Relaxed structures from a DFT study of the bcc Mo(110) / bcc W(110) junction

They can include metastable forms and reference structures, such as a clean host or a free molecule. Learned potentials proposed many of the starting structures, and made any amorphous part.

The stack (Mo40W40), relaxed in r2SCAN under constraints:
80
Lattice="6.3198 0 0 0 8.9375 0 0 0 34" pbc="T T F"
Mo 1.58 0 6.5
Mo 4.74 0 6.5
Mo 0 2.234 6.5
Mo 3.16 2.234 6.5
Mo 1.58 4.469 6.5
Mo 4.74 4.469 6.5
Mo 0 6.703 6.5
Mo 3.16 6.703 6.5
Mo 0 0 8.722
Mo 3.16 0 8.722
Mo 1.58 2.234 8.722
Mo 4.74 2.234 8.722
Mo 0 4.469 8.722
Mo 3.16 4.469 8.722
Mo 1.58 6.703 8.722
Mo 4.74 6.703 8.722
Mo 1.58 0 10.946
Mo 4.74 0 10.947
Mo 0 2.234 10.946
Mo 3.16 2.234 10.947
Mo 1.58 4.469 10.943
Mo 4.74 4.468 10.945
Mo 0 6.703 10.943
Mo 3.16 6.703 10.945
Mo 0 0.001 13.173
Mo 1.58 2.233 13.171
Mo 4.74 2.235 13.176
Mo 0.001 4.467 13.169
Mo 3.16 4.469 13.171
Mo 1.579 6.704 13.168
Mo 4.741 6.702 13.172
Mo 3.16 8.936 13.174
Mo 1.581 0 15.399
Mo 4.741 0.002 15.4
Mo 0.002 2.232 15.4
Mo 3.158 2.233 15.399
Mo 1.579 4.468 15.397
W 4.742 4.465 15.399
Mo 0.002 6.705 15.399
W 3.159 6.703 15.397
W 0.002 0.002 17.629
Mo 3.16 -0.001 17.628
Mo 1.581 2.233 17.63
W 4.739 2.234 17.627
W 0.003 4.466 17.632
W 3.158 4.468 17.629
W 1.581 6.705 17.632
W 4.741 6.703 17.629
W 4.74 0.001 19.871
W 0.002 2.233 19.871
W 3.16 2.235 19.873
W 1.581 4.469 19.877
W 4.741 4.468 19.874
W 0.001 6.704 19.875
W 3.161 6.702 19.876
W 1.582 8.937 19.873
W 0.001 0 22.115
W 3.161 0 22.116
W 1.581 2.234 22.116
W 4.741 2.234 22.115
W 0.001 4.468 22.117
W 3.161 4.469 22.118
W 1.581 6.703 22.118
W 4.741 6.703 22.117
W 1.581 0 24.365
W 4.741 0 24.365
W 0.001 2.235 24.365
W 3.161 2.235 24.365
W 1.581 4.469 24.365
W 4.741 4.469 24.365
W 0.001 6.703 24.365
W 3.161 6.703 24.365
W 0.001 0 26.611
W 3.161 0 26.611
W 1.581 2.235 26.611
W 4.741 2.235 26.611
W 0.001 4.469 26.611
W 3.161 4.469 26.611
W 1.581 6.703 26.611
W 4.741 6.703 26.611

The stack (Mo40W40), relaxed in r2SCAN under constraints:
80
Lattice="6.3198 0 0 0 8.9375 0 0 0 34" pbc="T T F"
Mo 1.58 0 6.5
Mo 4.74 0 6.5
Mo 0 2.234 6.5
Mo 3.16 2.234 6.5
Mo 1.58 4.469 6.5
Mo 4.74 4.469 6.5
Mo 0 6.703 6.5
Mo 3.16 6.703 6.5
Mo 0 0 8.722
Mo 3.16 0 8.722
Mo 1.58 2.234 8.722
Mo 4.74 2.234 8.722
Mo 0 4.469 8.722
Mo 3.16 4.469 8.722
Mo 1.58 6.703 8.722
Mo 4.74 6.703 8.722
Mo 1.58 0 10.944
Mo 4.74 0 10.944
Mo 0 2.233 10.946
Mo 3.16 2.233 10.946
Mo 1.58 4.469 10.947
Mo 4.74 4.469 10.947
Mo 0 6.704 10.946
Mo 3.16 6.704 10.946
Mo 0 0 13.173
Mo 3.16 0 13.173
Mo 1.58 2.234 13.172
Mo 4.74 2.234 13.172
Mo 0 4.468 13.172
Mo 3.16 4.468 13.172
Mo 1.58 6.702 13.172
Mo 4.74 6.702 13.172
W 1.581 -0.001 15.401
W 4.74 -0.001 15.401
Mo 0.001 2.235 15.399
Mo 3.161 2.235 15.399
Mo 1.581 4.468 15.397
Mo 4.74 4.468 15.397
Mo 0.001 6.701 15.399
Mo 3.161 6.701 15.399
Mo 0.001 -0.001 17.632
Mo 3.161 -0.001 17.632
W 1.581 2.231 17.628
W 4.741 2.231 17.628
W 0.001 4.468 17.628
W 3.161 4.468 17.628
W 1.581 6.705 17.628
W 4.741 6.705 17.628
W 1.581 -0.001 19.873
W 4.741 -0.001 19.873
W 0.001 2.233 19.874
W 3.161 2.233 19.874
W 1.581 4.468 19.874
W 4.741 4.468 19.874
W 0.001 6.703 19.874
W 3.161 6.703 19.874
W 0.001 -0.001 22.115
W 3.161 -0.001 22.115
W 1.581 2.234 22.116
W 4.741 2.234 22.116
W 0.001 4.468 22.117
W 3.161 4.468 22.117
W 1.581 6.702 22.116
W 4.741 6.702 22.116
W 1.581 0 24.365
W 4.741 0 24.365
W 0.001 2.235 24.365
W 3.161 2.235 24.365
W 1.581 4.469 24.365
W 4.741 4.469 24.365
W 0.001 6.703 24.365
W 3.161 6.703 24.365
W 0.001 0 26.611
W 3.161 0 26.611
W 1.581 2.235 26.611
W 4.741 2.235 26.611
W 0.001 4.469 26.611
W 3.161 4.469 26.611
W 1.581 6.703 26.611
W 4.741 6.703 26.611

The stack (Mo40W40), relaxed in r2SCAN under constraints:
80
Lattice="6.3198 0 0 0 8.9375 0 0 0 34" pbc="T T F"
Mo 1.58 0 6.5
Mo 4.74 0 6.5
Mo 0 2.234 6.5
Mo 3.16 2.234 6.5
Mo 1.58 4.469 6.5
Mo 4.74 4.469 6.5
Mo 0 6.703 6.5
Mo 3.16 6.703 6.5
Mo 0 0 8.722
Mo 3.16 0 8.722
Mo 1.58 2.234 8.722
Mo 4.74 2.234 8.722
Mo 0 4.469 8.722
Mo 3.16 4.469 8.722
Mo 1.58 6.703 8.722
Mo 4.74 6.703 8.722
Mo 1.58 0 10.943
Mo 4.74 0 10.945
Mo 0 2.234 10.946
Mo 3.16 2.235 10.944
Mo 1.58 4.468 10.946
Mo 4.74 4.468 10.947
Mo 0 6.703 10.947
Mo 3.16 6.703 10.946
Mo 0.001 0 13.171
Mo 1.581 2.235 13.17
Mo 4.739 2.233 13.174
Mo 0 4.468 13.174
Mo 3.16 4.47 13.173
Mo 1.58 6.702 13.17
Mo 4.74 6.704 13.173
Mo 3.159 8.936 13.169
W 4.739 -0.001 15.399
W 0.004 2.235 15.399
Mo 3.159 2.236 15.4
Mo 1.581 4.47 15.399
Mo 4.74 4.468 15.4
Mo 0.002 6.702 15.397
Mo 3.159 6.701 15.399
Mo 1.581 8.936 15.397
W 0.003 0.002 17.629
W 3.158 0 17.632
Mo 1.581 2.235 17.632
W 4.741 2.234 17.629
Mo 0.002 4.467 17.628
W 3.159 4.468 17.629
W 1.579 6.701 17.629
W 4.742 6.702 17.627
W 4.741 0.001 19.874
W 0.002 2.233 19.874
W 3.16 2.235 19.873
W 1.58 4.469 19.873
W 4.742 4.467 19.871
W 0.001 6.704 19.875
W 3.161 6.702 19.873
W 1.581 8.937 19.877
W 0.001 0 22.118
W 3.161 0 22.117
W 1.581 2.235 22.117
W 4.741 2.234 22.116
W 0.001 4.469 22.116
W 3.161 4.469 22.115
W 1.581 6.703 22.117
W 4.741 6.703 22.117
W 1.581 0 24.365
W 4.741 0 24.365
W 0.001 2.235 24.365
W 3.161 2.235 24.365
W 1.581 4.469 24.365
W 4.741 4.469 24.365
W 0.001 6.703 24.365
W 3.161 6.703 24.365
W 0.001 0 26.611
W 3.161 0 26.611
W 1.581 2.235 26.611
W 4.741 2.235 26.611
W 0.001 4.469 26.611
W 3.161 4.469 26.611
W 1.581 6.703 26.611
W 4.741 6.703 26.611
